Relaxed point defects in CdIn4Sb4Se (R3m)

Each is one defect in a periodic cell, named by the atoms that it adds and removes. Nearby atoms may have rearranged, and its site needn't be the most stable one. Unless it was free, the lattice is the bulk crystal's, which may come from another functional.

One Se vacancy (Cd7In28Sb28Se6, charge -2), relaxed in r2SCAN+rVV10:
69
Lattice="-9.1406 -7.916 0 2.2851 -11.874 0 0 -2.6387 18.5299" pbc="T T T"
Cd -2.372 -11.836 0.045
Cd -4.625 -7.918 0.042
Cd -6.806 -11.919 0.065
Cd -2.272 -3.979 0.063
Cd -4.645 -16.092 0.415
Cd -0.015 -8.002 0.367
Se -4.565 -13.211 0.892
Se -0.083 -13.23 0.907
Se -6.847 -9.303 0.945
Se -2.428 -9.252 0.902
Se -4.453 -5.347 0.921
Se 0.006 -5.199 0.892
In -6.954 -16.605 2.007
In -4.649 -13.135 3.541
In -2.177 -9.281 3.547
In 0.054 -5.226 3.545
In -0.005 -13.046 3.582
In -6.86 -9.049 3.627
In -4.636 -5.332 3.578
Sb -4.878 -18.221 4.241
Sb 0.357 -10.338 4.152
Sb -6.852 -14.676 4.27
Sb -2.284 -14.481 4.381
Sb -4.557 -10.488 4.426
Sb -2.261 -6.6 4.414
Sb 0.005 -2.592 4.446
In 0.076 -10.553 7.005
In -4.559 -18.486 7.059
In -6.838 -14.584 7.134
In -2.291 -14.508 7.209
In -4.549 -10.561 7.243
In -2.248 -6.612 7.238
In 0.007 -2.628 7.267
Sb -6.833 -11.939 8.146
Sb -2.203 -11.859 8.129
Sb -6.823 -19.771 8.184
Sb -4.547 -15.882 8.179
Sb 0.039 -7.981 8.183
Sb -4.564 -7.917 8.174
Sb -2.282 -3.97 8.213
In -6.852 -19.757 11.013
In -4.585 -15.839 11.013
In -6.847 -11.881 10.991
In -2.254 -11.858 10.971
In 0.013 -7.957 11.019
In -4.578 -7.906 11.009
In -2.309 -3.944 11.048
Sb 0.004 -5.303 11.945
Sb -2.297 -17.162 12.028
Sb -4.539 -13.195 11.954
Sb 0.02 -13.179 12.019
Sb -6.854 -9.244 11.991
Sb -2.283 -9.248 12.012
Sb -6.837 -17.162 12.08
In -4.586 -13.192 14.804
In -6.827 -9.153 14.848
In -0.014 -5.287 14.779
In -6.853 -17.199 14.944
In -2.352 -17.182 14.881
In -0.048 -13.117 14.875
In -2.252 -9.248 14.873
Sb 0.003 -2.627 15.716
Sb -6.862 -14.515 15.793
Sb -2.297 -14.526 15.788
Sb -4.571 -10.566 15.782
Sb -2.29 -6.594 15.797
Sb -4.572 -18.487 16.04
Sb 0 -10.553 16.009
Cd -0.024 -3.282 18.386

One Se vacancy (Cd7In28Sb28Se6, charge -1, atomic moments summing to 0.5 μB), relaxed in r2SCAN+rVV10:
69
Lattice="-9.1406 -7.916 0 2.2851 -11.874 0 0 -2.6387 18.5299" pbc="T T T"
Cd -6.811 -11.945 0.043
Cd -2.327 -11.843 0.04
Cd -4.588 -7.938 0.038
Cd -2.29 -4.038 0.057
Cd -4.643 -15.944 0.315
Cd 0.06 -7.979 0.298
Se -0.071 -13.281 0.895
Se -4.554 -13.201 0.912
Se -6.827 -9.329 0.925
Se -2.34 -9.248 0.904
Se -4.534 -5.339 0.902
Se 0.018 -5.25 0.906
In -6.875 -16.72 2.236
In -4.653 -13.117 3.566
In 0 -13.051 3.557
In -2.201 -9.256 3.554
In -6.873 -9.061 3.591
In -4.628 -5.29 3.559
In 0.044 -5.218 3.562
Sb -4.85 -18.229 4.212
Sb 0.318 -10.342 4.164
Sb -6.857 -14.64 4.324
Sb -2.285 -14.456 4.387
Sb -4.571 -10.468 4.436
Sb -2.276 -6.58 4.419
Sb -0.002 -2.581 4.451
In 0.077 -10.516 7.026
In -4.609 -18.433 7.069
In -6.854 -14.55 7.178
In -2.288 -14.485 7.214
In -2.275 -6.583 7.246
In -4.564 -10.532 7.256
In -0.006 -2.618 7.275
Sb -2.208 -11.831 8.117
Sb -6.838 -19.76 8.184
Sb -4.552 -15.846 8.187
Sb -6.843 -11.908 8.165
Sb -4.601 -7.881 8.157
Sb 0.014 -7.948 8.186
Sb -2.294 -3.952 8.227
In -6.851 -19.77 11.02
In -4.577 -15.845 11.025
In -6.85 -11.882 11.005
In -2.249 -11.856 10.963
In 0.002 -7.956 11.02
In -4.582 -7.9 11.003
In -2.313 -3.951 11.065
Sb -4.534 -13.197 11.943
Sb 0.003 -5.309 11.945
Sb -2.298 -17.17 12.05
Sb 0.015 -13.184 12.015
Sb -2.287 -9.252 12.006
Sb -6.849 -9.244 11.993
Sb -6.844 -17.164 12.052
In -4.581 -13.21 14.786
In -6.82 -9.195 14.847
In -0.012 -5.305 14.772
In -6.864 -17.191 14.903
In -2.337 -17.202 14.904
In -0.043 -13.165 14.865
In -2.253 -9.271 14.869
Sb 0.008 -2.653 15.711
Sb -6.858 -14.526 15.781
Sb -2.301 -14.544 15.79
Sb -4.559 -10.592 15.783
Sb -2.276 -6.624 15.796
Sb -4.6 -18.505 15.99
Sb 0.021 -10.587 15.97
Cd -0.014 -3.332 18.369

One Sb vacancy (Cd7In28Sb27Se7, charge -3), relaxed in r2SCAN+rVV10:
69
Lattice="-9.1406 -7.916 0 2.2851 -11.874 0 0 -2.6387 18.5299" pbc="T T T"
Cd -4.58 -15.777 0.016
Cd -0.017 -7.881 0.023
Cd -6.849 -19.784 0.074
Cd -6.864 -11.967 0.107
Cd -2.366 -11.923 0.12
Cd -4.577 -7.918 0.09
Cd -2.25 -4.018 0.118
Se -6.859 -17.119 0.792
Se 0.009 -13.205 0.9
Se -6.864 -9.254 0.903
Se -2.303 -9.276 0.92
Se -4.584 -5.279 0.918
Se -4.614 -13.245 1.042
Se 0.005 -5.325 1.001
In -6.827 -16.205 3.364
In 0.16 -13.131 3.57
In -2.339 -9.438 3.616
In -6.915 -9.202 3.592
In -4.59 -5.275 3.616
In -5.008 -13.799 3.821
In 0.406 -5.889 3.76
Sb -4.794 -18.299 4.324
Sb 0.275 -10.342 4.318
Sb -2.234 -14.433 4.392
Sb -4.715 -10.847 4.358
Sb -2.307 -6.716 4.39
Sb 0.04 -2.929 4.352
In -6.837 -14.274 6.471
In -4.59 -18.354 7.164
In -2.286 -14.534 7.224
In -4.646 -10.556 7.191
In 0.023 -10.439 7.16
In -2.247 -6.647 7.216
In 0.051 -2.624 7.186
Sb -6.85 -19.768 8.144
Sb -4.71 -15.694 8.077
Sb -2.26 -11.834 8.107
Sb -4.602 -7.897 8.129
Sb 0.203 -7.783 8.059
Sb -6.857 -11.95 8.195
Sb -2.249 -3.977 8.156
In -4.582 -15.801 10.908
In -2.278 -11.844 10.942
In 0.029 -7.872 10.895
In -6.861 -19.781 10.976
In -6.853 -11.873 11.005
In -4.589 -7.907 10.959
In -2.27 -3.954 10.976
Sb -2.287 -17.14 11.935
Sb -2.259 -9.205 11.918
Sb -6.847 -17.138 11.951
Sb -4.54 -13.188 11.975
Sb -0.003 -13.196 11.973
Sb -6.853 -9.237 11.976
Sb 0.012 -5.283 12.002
In -6.863 -17.136 14.796
In -2.28 -17.145 14.782
In -4.563 -13.19 14.824
In -0.024 -13.194 14.822
In -6.859 -9.239 14.817
In -2.299 -9.207 14.768
In -0.006 -5.282 14.846
Sb -4.557 -18.471 15.754
Sb -6.841 -14.518 15.824
Sb -2.287 -14.538 15.833
Sb -4.554 -10.555 15.802
Sb -0.017 -10.549 15.756
Sb -2.288 -6.603 15.824
Sb -0.001 -2.64 15.8

One Sb vacancy (Cd7In28Sb27Se7, charge -1), relaxed in r2SCAN+rVV10:
69
Lattice="-9.1406 -7.916 0 2.2851 -11.874 0 0 -2.6387 18.5299" pbc="T T T"
Cd -2.256 -11.9 0.026
Cd -9.079 -7.907 0.049
Cd -6.895 -11.993 0.098
Cd -4.541 -7.95 0.054
Cd 0.056 -7.85 0.1
Cd -2.142 -4.058 0.154
Se -6.777 -17.118 0.844
Se -4.541 -13.259 0.826
Se 0.065 -13.213 0.851
Se -6.832 -9.281 0.867
Se -2.251 -9.285 0.888
Se -4.497 -5.307 0.896
Se 0.153 -5.388 1.292
In -6.455 -16.519 3.432
In -4.924 -13.807 3.427
In 0.13 -13.036 3.485
In -2.3 -9.482 3.545
In -6.848 -9.269 3.516
In -4.401 -5.233 3.561
In 0.415 -5.617 4.153
Sb -2.242 -14.39 4.339
Sb -4.682 -10.927 4.312
Sb 0.327 -10.293 4.328
Sb -2.221 -6.778 4.421
Sb -6.783 -6.549 4.365
Sb 0.01 -2.738 4.409
In -7.235 -14.316 6.751
In -4.666 -10.575 7.143
In -4.636 -18.372 7.194
In -2.358 -14.484 7.169
In -0.041 -10.47 7.152
In -2.388 -6.609 7.235
In -0.06 -2.534 7.225
Sb -4.816 -15.661 7.922
Sb -2.317 -11.833 8.122
Sb -4.677 -7.932 8.147
Sb -2.341 -3.941 8.148
Sb -6.911 -19.709 8.185
Sb -6.945 -11.871 8.157
Sb -0.055 -7.87 8.186
In -4.665 -15.765 10.83
In -6.889 -19.766 11.012
In -6.893 -11.893 10.992
In -2.305 -11.835 10.969
In -4.604 -7.905 10.982
In -0.019 -7.882 11.019
In -2.323 -3.931 10.981
Sb -2.35 -17.12 11.884
Sb -6.877 -9.251 11.939
Sb -6.86 -17.129 11.964
Sb -4.578 -13.189 11.954
Sb -0.025 -13.177 11.981
Sb -2.304 -9.218 11.977
Sb -0.04 -5.261 12.002
In -6.858 -17.128 14.814
In -2.274 -17.149 14.762
In -4.59 -13.202 14.818
In -0.014 -13.163 14.832
In -6.858 -9.254 14.775
In -2.286 -9.22 14.825
In -0.015 -5.263 14.848
Sb -4.545 -18.491 15.703
Sb -6.867 -14.517 15.826
Sb -2.282 -14.533 15.763
Sb -4.563 -10.566 15.782
Sb 0.008 -10.536 15.823
Sb 0.003 -2.622 15.789
Sb -2.27 -6.604 15.851
Cd -4.497 -18.493 18.473

One Sb vacancy (Cd7In28Sb27Se7, charge -2, atomic moments summing to 0.5 μB), relaxed in r2SCAN+rVV10:
69
Lattice="-9.1406 -7.916 0 2.2851 -11.874 0 0 -2.6387 18.5299" pbc="T T T"
Cd -6.869 -11.981 0.089
Cd -2.281 -11.909 0.072
Cd -9.089 -7.9 0.067
Cd -4.549 -7.943 0.078
Cd 0.035 -7.868 0.056
Cd -2.172 -4.048 0.135
Se -6.811 -17.108 0.839
Se -4.559 -13.249 0.908
Se 0.054 -13.21 0.874
Se -6.84 -9.271 0.886
Se -2.265 -9.282 0.905
Se -4.527 -5.296 0.903
Se 0.087 -5.359 1.128
In -6.651 -16.334 3.43
In 0.157 -13.09 3.525
In -4.932 -13.783 3.572
In -2.319 -9.453 3.581
In -6.901 -9.243 3.557
In -4.495 -5.264 3.584
In 0.475 -5.82 3.952
Sb -4.662 -18.352 4.332
Sb -4.702 -10.88 4.334
Sb 0.297 -10.318 4.328
Sb -2.226 -14.418 4.361
Sb -2.255 -6.743 4.401
Sb 0.017 -2.873 4.371
In -7.052 -14.313 6.652
In -4.619 -18.367 7.168
In -2.323 -14.497 7.19
In -4.66 -10.564 7.165
In -0.018 -10.445 7.164
In -2.324 -6.623 7.221
In -0.021 -2.578 7.189
Sb -4.753 -15.683 8.007
Sb -2.295 -11.828 8.12
Sb -4.644 -7.911 8.133
Sb 0.056 -7.823 8.147
Sb -6.889 -19.739 8.158
Sb -6.912 -11.895 8.176
Sb -2.305 -3.955 8.152
In -4.632 -15.78 10.876
In -6.885 -19.772 10.989
In -6.89 -11.881 11.001
In -2.305 -11.834 10.961
In -4.61 -7.899 10.967
In -0.016 -7.879 10.976
In -2.307 -3.938 10.979
Sb -2.326 -17.126 11.913
Sb -6.864 -17.134 11.955
Sb -4.573 -13.185 11.964
Sb -0.024 -13.182 11.974
Sb -6.874 -9.24 11.959
Sb -2.302 -9.208 11.956
Sb -0.028 -5.269 12.007
In -6.86 -17.135 14.802
In -2.278 -17.147 14.776
In -4.573 -13.193 14.821
In -0.017 -13.18 14.823
In -6.857 -9.243 14.798
In -2.295 -9.214 14.805
In -0.011 -5.269 14.851
Sb -4.551 -18.48 15.733
Sb -6.852 -14.518 15.815
Sb -2.281 -14.533 15.797
Sb -4.561 -10.561 15.798
Sb -0.003 -10.545 15.785
Sb -2.279 -6.602 15.839
Sb 0.003 -2.627 15.799
Cd -4.524 -18.466 18.517

One Sb vacancy (Cd7In28Sb27Se7, charge -4, atomic moments summing to 0.5 μB), relaxed in r2SCAN+rVV10:
69
Lattice="-9.1406 -7.916 0 2.2851 -11.874 0 0 -2.6387 18.5299" pbc="T T T"
Cd -6.849 -19.765 0.106
Cd -4.606 -15.81 0.057
Cd -6.861 -11.949 0.082
Cd -2.337 -11.914 0.112
Cd -4.579 -7.928 0.112
Cd 0.019 -7.898 0.058
Cd -2.264 -4.01 0.118
Se -6.858 -17.134 0.894
Se -4.596 -13.224 0.95
Se 0.006 -13.207 0.911
Se -6.864 -9.262 0.919
Se -2.287 -9.26 0.918
Se -4.585 -5.288 0.927
Se 0.009 -5.309 0.935
In -6.818 -16.32 3.59
In 0.036 -13.164 3.612
In -2.327 -9.291 3.634
In -6.907 -9.232 3.632
In -4.555 -5.271 3.648
In -5.224 -13.669 3.712
In 0.658 -5.748 3.695
Sb -4.727 -18.361 4.338
Sb -2.396 -14.417 4.344
Sb 0.191 -10.407 4.333
Sb -2.152 -6.568 4.34
Sb -4.639 -10.776 4.357
Sb -0.012 -2.873 4.355
In -6.848 -14.44 6.396
In -4.573 -18.369 7.171
In -2.304 -14.542 7.174
In -4.652 -10.565 7.188
In -0.008 -10.464 7.167
In -2.227 -6.646 7.172
In 0.069 -2.634 7.181
Sb -6.849 -19.773 8.139
Sb -4.7 -15.713 8.096
Sb -6.853 -12.033 8.132
Sb -2.276 -11.863 8.123
Sb -4.578 -7.905 8.131
Sb 0.183 -7.814 8.094
Sb -2.256 -3.973 8.131
In -4.576 -15.807 10.915
In -6.856 -11.872 10.946
In -2.282 -11.851 10.949
In 0.002 -7.885 10.914
In -6.854 -19.769 10.965
In -4.581 -7.9 10.96
In -2.277 -3.951 10.95
Sb -6.851 -17.134 11.958
Sb -2.283 -17.136 11.951
Sb -4.552 -13.187 11.971
Sb 0.009 -13.194 11.962
Sb -6.851 -9.242 11.965
Sb -2.272 -9.219 11.95
Sb 0.01 -5.275 11.985
In -6.861 -17.142 14.8
In -2.285 -17.146 14.795
In -4.562 -13.187 14.816
In -0.007 -13.193 14.808
In -6.86 -9.239 14.81
In -2.299 -9.22 14.797
In -0.012 -5.273 14.827
Sb -4.562 -18.479 15.779
Sb -6.846 -14.513 15.8
Sb -2.276 -14.526 15.819
Sb -4.563 -10.56 15.821
Sb -0.007 -10.559 15.778
Sb -2.287 -6.602 15.822
Sb 0.004 -2.642 15.817

One In vacancy (Cd7In27Sb28Se7, charge -3), loosely relaxed in r2SCAN+rVV10:
69
Lattice="-9.1406 -7.916 0 2.2851 -11.874 0 0 -2.6387 18.5299" pbc="T T T"
Cd -6.856 -19.633 0.093
Cd -4.703 -15.901 0.095
Cd -6.853 -11.863 0.088
Cd -2.289 -11.879 0.086
Cd 0.12 -7.983 0.097
Cd -4.571 -7.92 0.093
Cd -2.287 -3.96 0.107
Se -4.579 -13.205 0.895
Se 0.014 -13.185 0.888
Se -6.865 -9.217 0.899
Se -2.27 -9.245 0.895
Se -4.584 -5.28 0.894
Se 0.012 -5.289 0.895
Se -6.86 -17.144 1.068
In -4.753 -13.262 3.585
In -0.006 -13.037 3.572
In -2.158 -9.355 3.583
In -6.862 -9.058 3.588
In 0.131 -5.352 3.585
In -4.683 -5.343 3.582
Sb -6.862 -14.974 4.243
Sb 0.393 -10.351 4.231
Sb -4.918 -18.24 4.252
Sb -2.284 -14.491 4.356
Sb -4.589 -10.562 4.369
Sb -2.289 -6.638 4.357
Sb 0.005 -2.657 4.37
In -4.573 -18.459 7.043
In -6.858 -14.501 7.022
In -0.003 -10.547 7.021
In -2.312 -14.509 7.182
In -4.578 -10.551 7.192
In -2.263 -6.612 7.184
In 0.001 -2.604 7.193
Sb -6.852 -19.754 8.143
Sb -4.593 -15.844 8.143
Sb -6.858 -11.907 8.137
Sb -2.253 -11.863 8.133
Sb -4.586 -7.903 8.134
Sb 0.044 -7.938 8.139
Sb -2.281 -3.964 8.153
In -6.855 -19.781 10.966
In -4.577 -15.829 10.965
In -6.858 -11.887 10.968
In -2.274 -11.857 10.965
In -4.585 -7.91 10.966
In 0.003 -7.913 10.962
In -2.291 -3.957 10.982
Sb -6.848 -17.156 11.983
Sb -2.286 -17.159 11.98
Sb -4.551 -13.197 11.962
Sb 0.012 -13.196 11.975
Sb -6.853 -9.253 11.965
Sb -2.28 -9.23 11.969
Sb 0.005 -5.288 11.982
In -6.859 -17.151 14.831
In -2.292 -17.151 14.83
In -4.568 -13.186 14.816
In 0.004 -13.181 14.825
In -6.868 -9.231 14.818
In -2.292 -9.228 14.824
In -0.006 -5.272 14.834
Sb -4.564 -18.481 15.815
Sb -6.845 -14.514 15.806
Sb -2.275 -14.519 15.806
Sb -4.568 -10.561 15.809
Sb 0 -10.556 15.816
Sb -2.281 -6.602 15.824
Sb 0.004 -2.646 15.815

One In vacancy (Cd7In27Sb28Se7, charge -2, atomic moments summing to 0.5 μB), loosely relaxed in r2SCAN+rVV10:
69
Lattice="-9.1406 -7.916 0 2.2851 -11.874 0 0 -2.6387 18.5299" pbc="T T T"
Cd -6.855 -19.613 0.076
Cd -4.714 -15.919 0.078
Cd -6.854 -11.857 0.074
Cd -2.294 -11.875 0.068
Cd 0.128 -7.996 0.081
Cd -4.569 -7.919 0.079
Cd -2.291 -3.963 0.092
Se -4.585 -13.217 0.875
Se 0.017 -13.176 0.872
Se -6.868 -9.207 0.889
Se -2.272 -9.248 0.888
Se -4.589 -5.28 0.888
Se 0.01 -5.292 0.878
Se -6.865 -17.142 1.092
In -4.716 -13.297 3.54
In 0.041 -13.035 3.53
In 0.075 -5.38 3.542
In -2.154 -9.365 3.557
In -6.852 -9.045 3.555
In -4.696 -5.344 3.558
Sb -4.947 -18.209 4.269
Sb -6.902 -14.977 4.273
Sb 0.417 -10.292 4.258
Sb -2.258 -14.479 4.367
Sb -4.6 -10.575 4.372
Sb -2.325 -6.65 4.372
Sb 0.029 -2.659 4.381
In 0.011 -10.535 7.046
In -4.566 -18.458 7.051
In -6.86 -14.532 7.065
In -2.305 -14.509 7.195
In -4.574 -10.552 7.199
In -2.262 -6.615 7.198
In -0.003 -2.605 7.206
Sb -6.859 -11.911 8.133
Sb -2.25 -11.859 8.134
Sb -4.588 -7.903 8.141
Sb -6.845 -19.75 8.155
Sb -4.583 -15.848 8.161
Sb 0.035 -7.938 8.171
Sb -2.283 -3.967 8.164
In -6.854 -19.78 10.982
In -4.574 -15.828 10.986
In -6.856 -11.894 10.972
In -2.27 -11.851 10.973
In -4.586 -7.91 10.976
In 0.002 -7.912 10.994
In -2.29 -3.956 10.995
Sb -6.846 -17.154 11.989
Sb -2.285 -17.16 11.982
Sb -4.547 -13.194 11.96
Sb 0.01 -13.195 11.976
Sb -6.853 -9.256 11.96
Sb -2.284 -9.228 11.977
Sb 0.005 -5.283 11.986
In -6.857 -17.153 14.835
In -2.291 -17.152 14.832
In -4.569 -13.182 14.814
In 0.003 -13.182 14.825
In -6.866 -9.235 14.812
In -2.292 -9.23 14.83
In -0.003 -5.27 14.838
Sb -4.564 -18.485 15.806
Sb -6.843 -14.514 15.798
Sb -2.28 -14.518 15.794
Sb -4.57 -10.56 15.803
Sb 0.001 -10.557 15.809
Sb -2.279 -6.601 15.816
Sb 0.005 -2.641 15.807

One interstitial Se atom (Cd7In28Sb28Se8, charge -2), relaxed in r2SCAN+rVV10:
71
Lattice="-9.1406 -7.916 0 2.2851 -11.874 0 0 -2.6387 18.5299" pbc="T T T"
Cd -6.467 -19.357 0.021
Cd -7.422 -11.821 0.016
Cd -4.411 -8.45 0.021
Se 0.703 -12.967 0.804
Se -5.144 -12.834 0.768
Se -6.865 -9.285 0.816
Se -4.754 -5.96 0.782
Se -6.735 -16.836 0.864
Se -2.27 -14.458 0.915
Se -2.074 -9.497 0.853
Se -0.369 -5.336 0.868
In -4.658 -13.173 3.272
In 0.046 -13.183 3.298
In -4.612 -5.367 3.29
In -6.878 -9.252 3.436
In -6.88 -17.131 3.478
In -2.276 -9.275 3.473
In -0.055 -5.305 3.486
Sb -2.302 -14.537 4.154
Sb -6.866 -14.505 4.41
Sb -4.579 -10.59 4.378
Sb 0.013 -10.603 4.413
Sb -6.876 -6.619 4.392
Sb -2.336 -6.634 4.397
Sb -0.014 -2.667 4.402
In -2.301 -14.537 7.006
In -4.598 -18.477 7.21
In -6.865 -14.531 7.229
In -4.563 -10.569 7.204
In -0.017 -10.572 7.239
In -2.305 -6.606 7.218
In -0.004 -2.673 7.224
Sb -4.54 -15.84 8.148
Sb -2.29 -11.95 8.149
Sb -2.32 -3.963 8.143
Sb -6.854 -19.824 8.181
Sb -6.841 -11.899 8.193
Sb -4.582 -7.938 8.167
Sb -0.011 -7.934 8.188
In -6.83 -19.801 11.007
In -4.562 -15.851 10.977
In -6.844 -11.893 11.026
In -2.292 -11.903 10.983
In -4.554 -7.922 10.992
In -0.004 -7.913 11.017
In -2.288 -3.959 10.97
Sb -2.264 -17.169 11.948
Sb 0.023 -13.207 11.938
Sb -2.274 -9.275 11.95
Sb -6.842 -17.165 11.951
Sb -4.554 -13.241 11.98
Sb -6.817 -9.253 11.971
Sb -0.008 -5.276 11.974
In -2.265 -17.16 14.789
In -6.843 -17.141 14.795
In -4.569 -13.218 14.83
In 0.034 -13.201 14.773
In -2.283 -9.255 14.79
In -6.823 -9.249 14.811
In 0.002 -5.259 14.826
Sb -4.552 -18.477 15.736
Sb -2.233 -14.527 15.734
Sb 0.023 -10.573 15.737
Sb -6.877 -14.524 15.78
Sb -4.534 -10.606 15.779
Sb -2.272 -6.633 15.753
Sb 0.045 -2.619 15.78
Cd -4.528 -18.055 18.491
Cd -1.731 -14.722 18.46
Cd 0.001 -10.551 18.523
Cd -2.739 -6.84 18.5

One interstitial Sb atom (Cd7In28Sb29Se7, charge +1), relaxed in r2SCAN+rVV10:
71
Lattice="-9.1406 -7.916 0 2.2851 -11.874 0 0 -2.6387 18.5299" pbc="T T T"
Cd -2.079 -11.667 0.023
Cd -2.096 -3.985 0.019
Cd -3.715 -15.332 0.582
Sb -7.298 -17.491 0.723
Se -0.012 -13.282 0.872
Se -6.832 -9.424 0.901
Se -2.452 -9.147 0.931
Se -4.319 -5.355 0.933
Se 0.088 -5.3 0.897
Se -4.315 -12.828 1.059
In -6.717 -17.07 3.416
In 0.035 -13.165 3.506
In -6.843 -9.223 3.535
In 0.06 -5.256 3.531
In -2.246 -9.22 3.555
In -4.481 -5.275 3.591
In -4.504 -13.079 3.689
Sb -6.782 -14.491 4.444
Sb 0.113 -10.513 4.361
Sb -6.794 -6.583 4.434
Sb -2.222 -14.503 4.469
Sb -2.199 -6.594 4.474
Sb 0.022 -2.637 4.457
Sb -4.536 -10.461 4.554
In -0.01 -10.567 7.2
In -4.583 -18.478 7.264
In -6.84 -14.523 7.272
In -2.275 -14.527 7.294
In -2.298 -6.576 7.29
In -0.025 -2.661 7.29
In -4.584 -10.524 7.367
Sb -0.004 -7.941 8.136
Sb -6.871 -19.809 8.177
Sb -4.555 -15.857 8.221
Sb -6.866 -11.9 8.213
Sb -2.277 -11.888 8.197
Sb -4.577 -7.886 8.258
Sb -2.295 -3.977 8.288
In -0.1 -7.947 10.936
In -6.935 -19.845 10.998
In -4.614 -15.853 11.047
In -6.922 -11.924 11.024
In -2.337 -11.906 11.019
In -4.644 -7.914 11.072
In -2.379 -4.014 11.125
Sb -6.944 -17.184 11.839
Sb -6.923 -9.287 11.948
Sb -2.352 -9.272 11.934
Sb -0.054 -5.357 11.949
Sb -4.616 -13.224 11.977
Sb -0.062 -13.236 11.99
Sb -2.386 -17.201 12.13
In -7.109 -17.132 14.624
In -2.4 -9.299 14.738
In -4.658 -13.243 14.8
In -0.092 -13.232 14.805
In -7.003 -9.487 14.761
In -0.098 -5.409 14.755
In -2.352 -17.192 14.991
Sb -4.83 -18.624 15.461
Sb -0.135 -10.593 15.736
Sb -0.146 -2.814 15.727
Sb -6.914 -14.589 15.751
Sb -2.365 -14.532 15.816
Sb -4.648 -10.615 15.754
Sb -2.345 -6.717 15.799
Se -5.967 -18.328 17.863
Cd -6.754 -14.687 18.513
Cd -4.722 -10.645 18.511
Cd -0.29 -10.482 18.518
Cd 0.068 -3.011 18.475

One interstitial Sb atom (Cd7In28Sb29Se7, charge +3), loosely relaxed in r2SCAN+rVV10:
71
Lattice="-9.1406 -7.916 0 2.2851 -11.874 0 0 -2.6387 18.5299" pbc="T T T"
Cd -2.252 -11.901 0.044
Cd -6.857 -11.866 0.109
Cd 2.255 -11.89 0.072
Cd -4.568 -7.912 0.062
Cd -2.278 -3.908 0.072
Cd -4.565 -15.828 0.153
Cd -0.009 -7.917 0.171
Se -4.542 -13.191 0.843
Se -2.293 -9.273 0.827
Se -6.861 -9.218 0.821
Se -4.545 -5.268 0.828
Se -0.007 -5.247 0.85
Se -6.873 -17.177 0.861
Se 0.002 -13.185 0.875
In -6.876 -17.157 3.505
In -4.571 -13.178 3.484
In -0.012 -13.175 3.522
In -2.312 -9.261 3.472
In -6.854 -9.212 3.467
In -4.575 -5.272 3.476
In -0.007 -5.256 3.497
Sb -6.85 -14.516 4.38
Sb -2.291 -14.52 4.379
Sb -4.586 -10.56 4.422
Sb -0.013 -10.55 4.421
Sb -6.854 -6.594 4.398
Sb -2.283 -6.619 4.352
Sb 0.014 -2.624 4.373
In -4.587 -18.468 7.225
In -6.848 -14.515 7.209
In -2.343 -14.481 7.193
In -0.008 -10.542 7.242
In -2.29 -6.643 7.171
In 0.037 -2.602 7.187
In -4.581 -10.543 7.26
Sb -2.286 -3.96 7.976
Sb -6.865 -19.794 8.184
Sb -4.566 -15.85 8.188
Sb -6.864 -11.894 8.165
Sb -2.275 -11.879 8.181
Sb -4.573 -7.902 8.172
Sb 0.012 -7.903 8.167
In -2.283 -3.961 10.748
In -6.865 -19.818 10.996
In -4.588 -15.849 11.006
In -2.316 -11.937 10.989
In -6.866 -11.816 10.974
In -4.503 -7.926 10.982
In -0.002 -7.914 10.979
Sb -4.614 -13.211 11.922
Sb -2.242 -9.292 11.926
Sb -6.821 -9.199 11.928
Sb -6.87 -17.185 11.951
Sb -2.254 -17.159 12.008
Sb -0.001 -5.27 11.983
Sb -0.003 -13.232 12.051
Sb -0.005 -15.842 13.99
In -6.873 -17.141 14.749
In -4.46 -13.084 14.705
In -6.865 -9.357 14.716
In -2.383 -9.132 14.707
In -2.673 -17.339 14.897
In 0.001 -12.806 14.946
In 0.317 -5.474 14.889
Sb -2.25 -14.567 15.733
Sb -4.549 -10.52 15.807
Sb -2.321 -6.495 15.759
Sb -0.058 -2.701 15.76
Sb -4.839 -18.692 15.91
Sb -6.533 -14.589 15.862
Sb -0.067 -10.24 15.925

One interstitial Sb atom (Cd7In28Sb29Se7, charge -1), loosely relaxed in r2SCAN+rVV10:
71
Lattice="-9.1406 -7.916 0 2.2851 -11.874 0 0 -2.6387 18.5299" pbc="T T T"
Cd -6.797 -12.252 0.025
Se -0.065 -13.298 0.882
Se -4.309 -13.032 0.89
Se -6.887 -9.496 0.854
Se -2.577 -9.207 0.921
Se -4.489 -5.403 0.9
Se -0.132 -5.228 0.877
Sb 1.378 -9.732 0.999
In -4.551 -13.198 3.49
In -0.034 -13.199 3.51
In -6.861 -9.257 3.464
In -2.307 -9.275 3.537
In -4.569 -5.302 3.528
In -0.032 -5.284 3.496
In -6.927 -17.2 3.561
Sb -6.853 -14.532 4.367
Sb -6.867 -6.624 4.402
Sb -0.003 -2.646 4.41
Sb -2.291 -14.551 4.452
Sb -4.592 -10.586 4.467
Sb -2.282 -6.637 4.455
Sb -0.054 -10.614 4.571
In -4.58 -18.486 7.224
In -6.874 -14.517 7.196
In 0.015 -2.626 7.229
In -2.308 -14.538 7.278
In -4.598 -10.573 7.285
In -2.283 -6.614 7.283
In -0.085 -10.618 7.363
Sb -6.853 -19.799 8.209
Sb -4.599 -15.86 8.191
Sb -6.871 -11.909 8.223
Sb 0.014 -7.951 8.21
Sb -4.58 -7.932 8.2
Sb -2.257 -3.961 8.168
Sb -2.35 -11.937 8.295
In -6.839 -19.779 11.034
In -4.604 -15.838 11.024
In -4.585 -7.907 11.019
In 0.036 -7.943 11.038
In -2.209 -3.924 10.982
In -6.851 -11.877 11.056
In -2.304 -11.912 11.113
Sb -2.225 -17.111 11.84
Sb -2.288 -9.239 11.932
Sb -4.584 -13.231 12.037
Sb 0.04 -13.197 12
Sb -6.842 -9.243 11.991
Sb 0.024 -5.314 11.986
Sb -6.834 -17.182 12.056
In -2.144 -17.085 14.636
In -2.27 -9.208 14.744
In 0.062 -13.161 14.838
In -6.803 -9.198 14.825
In 0.059 -5.275 14.817
In -6.768 -17.192 14.927
In -4.531 -13.206 14.873
Sb -4.332 -18.412 15.668
Sb -2.198 -14.514 15.747
Sb -4.527 -10.552 15.748
Sb -0.016 -10.521 15.737
Sb -2.237 -6.589 15.732
Sb -6.809 -14.543 15.805
Sb 0.073 -2.649 15.751
Se -6.568 -18.28 18.502
Cd -3.98 -18.234 18.453
Cd -2.139 -14.378 18.519
Cd -4.801 -10.664 18.505
Cd -0.483 -10.406 18.488
Cd -2.344 -6.605 18.51
Cd 0.053 -2.91 18.525
